Relaxed structures: Pnma P2O5(100) on F-43m CdSe(110)

3 cells of P2O5(100) on 4 of CdSe(110), with [011] along [1-10]; the film is strained by +2.1% and −0.5% in the plane and −0.9% along its normal. The learned potential PET-MAD placed the film on the substrate, for up to three pairs of terminations. DFT then relaxed up to 6 Å on each side of the interface, with the rest of the substrate held and the rest of the film rigid, and the same atoms of each slab alone.

The interface (44 Cd, 120 O, 48 P and 44 Se atoms), relaxed in r2SCAN+rVV10:
256
Lattice="8.6421 0 0 0 12.2218 0 0 0 56" pbc="T T F"
Se 2.166 1.693 6.612
Se 6.487 1.693 6.612
Se 2.166 7.804 6.612
Se 6.487 7.804 6.612
Cd 0.005 0.479 7.344
Cd 4.326 0.479 7.344
Cd 0.005 6.59 7.344
Cd 4.326 6.59 7.344
Cd 2.165 3.071 8.837
Cd 6.486 3.071 8.837
Cd 2.165 9.182 8.837
Cd 6.486 9.182 8.837
Se 0.004 4.598 9.006
Se 4.325 4.598 9.006
Se 0.004 10.708 9.006
Se 4.325 10.708 9.006
Se 2.165 1.574 11.074
Se 6.486 1.574 11.074
Se 2.165 7.685 11.074
Se 6.486 7.685 11.074
Cd 0.005 0.041 11.163
Cd 4.326 0.041 11.163
Cd 0.005 6.152 11.163
Cd 4.326 6.152 11.163
Cd 2.16 3.056 13.269
Cd 6.482 3.056 13.269
Se 0 4.583 13.269
Se 4.321 4.583 13.269
Cd 2.16 9.166 13.269
Cd 6.482 9.166 13.269
Se 0 10.694 13.269
Se 4.321 10.694 13.269
Cd 0 0 15.429
Cd 4.321 0 15.429
Se 2.16 1.528 15.429
Se 6.482 1.528 15.429
Cd 0 6.111 15.429
Cd 4.321 6.111 15.429
Se 2.16 7.639 15.429
Se 6.482 7.639 15.429
Cd 2.16 3.056 17.59
Cd 6.482 3.056 17.59
Se 0 4.583 17.59
Se 4.321 4.583 17.59
Cd 2.16 9.166 17.59
Cd 6.482 9.166 17.59
Se 0 10.694 17.59
Se 4.321 10.694 17.59
Cd 0 0 19.75
Cd 4.321 0 19.75
Se 2.16 1.528 19.75
Se 6.482 1.528 19.75
Cd 0 6.111 19.75
Cd 4.321 6.111 19.75
Se 2.16 7.639 19.75
Se 6.482 7.639 19.75
Cd 2.16 3.056 21.911
Cd 6.482 3.056 21.911
Se 0 4.583 21.911
Se 4.321 4.583 21.911
Cd 2.16 9.166 21.911
Cd 6.482 9.166 21.911
Se 0 10.694 21.911
Se 4.321 10.694 21.911
Se 6.468 1.467 24.027
Cd 0.029 6.209 23.994
Cd 4.335 6.17 24.002
Cd 0.024 12.217 24.041
Se 2.152 1.558 24.102
Se 2.197 7.713 24.122
Se 6.486 7.708 24.118
Cd 4.271 12.188 24.08
Se 4.377 4.513 26.08
Se 0.007 4.628 26.116
Cd 6.572 3.025 26.156
Se 0.03 10.624 26.178
Cd 2.149 3.096 26.303
Cd 6.427 9.211 26.346
Se 4.273 10.755 26.319
Cd 2.184 9.092 26.446
Cd 0.149 0.418 27.768
Cd 4.361 6.431 27.794
Cd 4.404 0.613 27.943
Cd 8.461 6.425 27.986
Se 6.679 1.739 28.423
Se 2.128 7.489 28.517
Se 2.178 1.771 28.561
Se 6.378 7.827 28.572
O 7.831 5.371 30.392
O 1.964 9.803 30.631
O 4.617 1.23 30.665
P 8.295 5.051 31.721
P 2.486 9.239 31.844
P 5.313 0.965 31.896
O 6.8 1.522 32.025
O 8.329 3.493 32.029
O 1.132 5.549 32.013
O 2.489 7.646 32
O 4.007 9.611 32.139
O 2.619 2.952 32.21
O 5.479 7.075 32.181
O 5.491 11.642 32.199
O 8.353 11.07 32.256
P 7.615 2.469 33.007
O 7.482 5.62 32.964
P 1.874 6.564 32.984
P 4.768 10.582 33.126
O 4.606 1.543 33.2
O 1.74 9.689 33.183
O 3.151 5.695 33.331
P 6.22 6.524 33.289
O 0.204 1.545 33.364
P 3.314 2.454 33.372
P 0.447 10.579 33.396
O 6.013 9.678 33.46
O 6.854 3.051 34.09
O 1.08 7.077 34.077
O 5.428 5.529 34.245
O 3.969 11.145 34.191
O 2.487 1.489 34.324
O 3.953 3.556 34.319
O 6.905 7.554 34.289
O 1.084 11.684 34.345
O 8.304 9.592 34.363
P 1.012 1.012 34.608
P 3.938 5.112 34.567
P 6.841 9.09 34.652
O 1.056 4.05 34.937
O 3.944 8.127 34.94
O 6.815 12.179 34.945
O 3.507 5.444 35.917
O 0.561 1.34 35.954
O 6.404 9.367 36.012
P 6.41 0.27 36.308
P 0.649 4.344 36.304
P 3.531 8.417 36.305
O 6.369 1.816 36.621
O 0.607 5.89 36.621
O 3.488 9.964 36.621
O 7.826 3.885 36.654
O 2.064 7.959 36.654
O 4.945 12.033 36.654
O 3.52 2.272 36.773
O 6.401 6.346 36.773
O 0.64 10.42 36.773
O 1.488 3.748 37.49
O 4.369 7.822 37.49
O 7.25 11.896 37.49
P 7.062 2.855 37.585
P 1.301 6.929 37.585
P 4.181 11.003 37.585
P 2.744 2.857 37.84
P 5.624 6.931 37.84
P 8.505 11.005 37.84
O 5.807 3.747 37.934
O 0.046 7.821 37.934
O 2.926 11.895 37.934
O 7.839 2.267 38.65
O 2.077 6.341 38.65
O 4.958 10.415 38.65
O 2.051 1.817 38.802
O 3.505 3.891 38.77
O 4.931 5.891 38.802
O 6.385 7.965 38.77
O 7.812 9.965 38.802
O 0.624 12.039 38.77
P 2.09 0.271 39.106
P 4.971 4.345 39.106
P 7.852 8.419 39.106
O 4.951 1.28 39.451
O 7.831 5.354 39.451
O 2.07 9.428 39.451
O 5.388 4.036 40.463
O 8.269 8.11 40.463
O 2.507 12.184 40.463
P 5.364 0.964 40.808
P 8.245 5.038 40.808
P 2.484 9.112 40.808
O 6.833 1.419 41.138
O 8.278 3.491 41.101
O 1.071 5.492 41.138
O 2.517 7.565 41.101
O 3.952 9.566 41.138
O 5.397 11.639 41.101
O 2.499 3.036 41.252
O 5.38 7.11 41.252
O 8.26 11.184 41.252
O 4.529 1.56 41.983
O 7.41 5.634 41.983
O 1.649 9.708 41.983
P 7.586 2.455 42.069
P 1.825 6.529 42.069
P 4.705 10.603 42.069
P 3.275 2.455 42.322
P 6.156 6.529 42.322
P 0.394 10.603 42.322
O 0.2 1.564 42.409
O 3.081 5.638 42.409
O 5.961 9.712 42.409
O 6.81 3.043 43.136
O 1.048 7.117 43.136
O 3.929 11.191 43.136
O 2.509 1.421 43.249
O 5.39 5.495 43.249
O 8.271 9.569 43.249
O 3.966 3.493 43.289
O 6.846 7.567 43.289
O 1.085 11.641 43.289
P 1.042 0.968 43.593
P 3.922 5.042 43.593
P 6.803 9.116 43.593
O 1.062 4.012 43.956
O 3.943 8.086 43.956
O 6.823 12.16 43.956
O 0.632 1.27 44.957
O 3.512 5.344 44.957
O 6.393 9.418 44.957
P 6.386 0.247 45.308
P 0.624 4.321 45.308
P 3.505 8.395 45.308
O 6.34 1.794 45.605
O 7.792 3.853 45.61
O 0.579 5.868 45.605
O 2.031 7.927 45.61
O 3.459 9.942 45.605
O 4.912 12.001 45.61
O 3.476 2.301 45.791
O 6.356 6.375 45.791
O 0.595 10.449 45.791
O 1.434 3.75 46.531
O 4.314 7.824 46.531
O 7.195 11.898 46.531
P 6.994 2.873 46.573
P 1.233 6.946 46.573
P 4.113 11.02 46.573
O 5.716 3.775 46.822
O 8.597 7.849 46.822
O 2.835 11.923 46.822
P 2.693 2.858 46.87
P 5.573 6.932 46.87
P 8.454 11.006 46.87
O 7.712 2.362 47.715
O 1.95 6.436 47.715
O 4.831 10.51 47.715
O 2.019 1.806 47.848
O 3.46 3.846 47.844
O 4.9 5.88 47.848
O 6.341 7.92 47.844
O 7.78 9.954 47.848
O 0.579 11.993 47.844
P 2.078 0.237 48.116
P 4.959 4.311 48.116
P 7.84 8.385 48.116
O 5.477 3.946 49.406
O 8.358 8.02 49.406
O 2.597 12.094 49.406

The strained slab of Pnma P2O5(100) alone (120 O and 48 P atoms), relaxed in r2SCAN+rVV10:
168
Lattice="8.6421 0 0 0 12.2218 0 0 0 32" pbc="T T F"
O 4.838 1.375 6.553
O 7.718 5.449 6.552
O 1.957 9.523 6.552
P 5.364 1.007 7.838
P 8.245 5.081 7.838
P 2.483 9.155 7.838
O 6.862 1.48 8.106
O 8.306 3.512 8.11
O 1.101 5.554 8.106
O 2.545 7.586 8.11
O 3.982 9.628 8.106
O 5.426 11.659 8.11
O 2.596 2.963 8.253
O 5.476 7.037 8.253
O 8.357 11.111 8.253
O 4.602 1.545 9.132
P 7.629 2.462 9.084
O 7.483 5.619 9.132
P 1.868 6.536 9.084
O 1.722 9.693 9.132
P 4.748 10.61 9.084
O 0.243 1.568 9.432
P 3.324 2.447 9.386
O 3.123 5.642 9.432
P 6.205 6.52 9.386
O 6.003 9.716 9.431
P 0.444 10.594 9.386
O 6.845 3.017 10.164
O 1.084 7.091 10.164
O 3.964 11.165 10.165
O 2.529 1.464 10.348
O 5.409 5.538 10.348
O 8.289 9.612 10.348
O 3.981 3.522 10.354
O 6.862 7.596 10.353
O 1.101 11.67 10.353
P 1.053 0.997 10.652
P 3.933 5.071 10.652
P 6.814 9.145 10.652
O 1.052 4.048 10.989
O 3.933 8.122 10.989
O 6.813 12.196 10.989
O 0.616 1.307 12.005
O 3.495 5.38 12.006
O 6.376 9.454 12.005
P 6.404 0.274 12.354
P 0.643 4.348 12.354
P 3.524 8.422 12.354
O 6.362 1.82 12.669
O 7.819 3.89 12.703
O 0.6 5.894 12.669
O 2.058 7.964 12.703
O 3.481 9.968 12.669
O 4.938 12.038 12.703
O 3.514 2.277 12.822
O 6.394 6.351 12.822
O 0.633 10.425 12.822
O 1.481 3.753 13.539
O 4.362 7.827 13.539
O 7.243 11.901 13.539
P 7.055 2.86 13.634
P 1.294 6.934 13.634
P 4.175 11.008 13.634
P 2.737 2.862 13.888
P 5.617 6.936 13.888
P 8.498 11.01 13.888
O 5.8 3.752 13.982
O 0.039 7.826 13.982
O 2.92 11.9 13.982
O 7.832 2.271 14.699
O 2.071 6.345 14.699
O 4.951 10.419 14.699
O 3.498 3.895 14.818
O 6.378 7.969 14.818
O 0.617 12.043 14.818
O 2.044 1.822 14.851
O 4.925 5.896 14.851
O 7.805 9.97 14.851
P 2.083 0.276 15.155
P 4.964 4.35 15.155
P 7.845 8.424 15.155
O 4.944 1.284 15.499
O 7.824 5.358 15.499
O 2.063 9.432 15.499
O 5.381 4.04 16.511
O 8.262 8.114 16.511
O 2.501 12.188 16.511
P 5.358 0.969 16.856
P 8.238 5.043 16.856
P 2.477 9.116 16.856
O 8.271 3.496 17.149
O 2.51 7.57 17.149
O 5.391 11.644 17.149
O 6.826 1.423 17.187
O 1.064 5.497 17.187
O 3.945 9.571 17.187
O 2.492 3.041 17.301
O 5.373 7.115 17.301
O 8.253 11.189 17.301
O 4.523 1.565 18.032
O 7.403 5.639 18.032
O 1.642 9.713 18.032
P 7.579 2.46 18.117
P 1.818 6.534 18.117
P 4.698 10.608 18.117
P 3.268 2.46 18.37
P 6.149 6.534 18.37
P 0.388 10.608 18.37
O 0.193 1.569 18.457
O 3.074 5.643 18.457
O 5.955 9.716 18.457
O 6.803 3.047 19.185
O 1.042 7.121 19.185
O 3.922 11.195 19.185
O 2.502 1.426 19.297
O 3.959 3.498 19.337
O 5.383 5.5 19.297
O 6.84 7.572 19.337
O 8.264 9.573 19.297
O 1.078 11.646 19.337
P 1.035 0.973 19.642
P 3.916 5.047 19.642
P 6.796 9.121 19.642
O 1.055 4.017 20.004
O 3.936 8.091 20.004
O 6.817 12.165 20.004
O 0.625 1.274 21.006
O 3.506 5.348 21.006
O 6.386 9.422 21.006
P 6.379 0.251 21.357
P 0.618 4.325 21.357
P 3.498 8.399 21.357
O 6.333 1.798 21.653
O 7.786 3.857 21.658
O 0.572 5.873 21.653
O 2.024 7.931 21.658
O 3.452 9.946 21.653
O 4.905 12.005 21.658
O 3.469 2.306 21.839
O 6.35 6.38 21.839
O 0.588 10.454 21.839
P 6.987 2.877 22.621
O 1.427 3.755 22.579
P 1.226 6.951 22.621
O 4.308 7.829 22.579
P 4.106 11.025 22.621
O 7.188 11.903 22.579
P 2.686 2.863 22.919
O 5.709 3.779 22.871
P 5.567 6.937 22.919
O 8.59 7.853 22.871
P 8.447 11.011 22.919
O 2.829 11.927 22.871
O 7.705 2.367 23.763
O 1.943 6.441 23.763
O 4.824 10.515 23.763
O 2.012 1.811 23.896
O 3.453 3.85 23.893
O 4.893 5.885 23.896
O 6.334 7.924 23.893
O 7.774 9.959 23.896
O 0.572 11.998 23.893
P 2.071 0.242 24.164
P 4.952 4.316 24.164
P 7.833 8.389 24.164
O 5.471 3.95 25.455
O 8.351 8.024 25.455
O 2.59 12.098 25.455
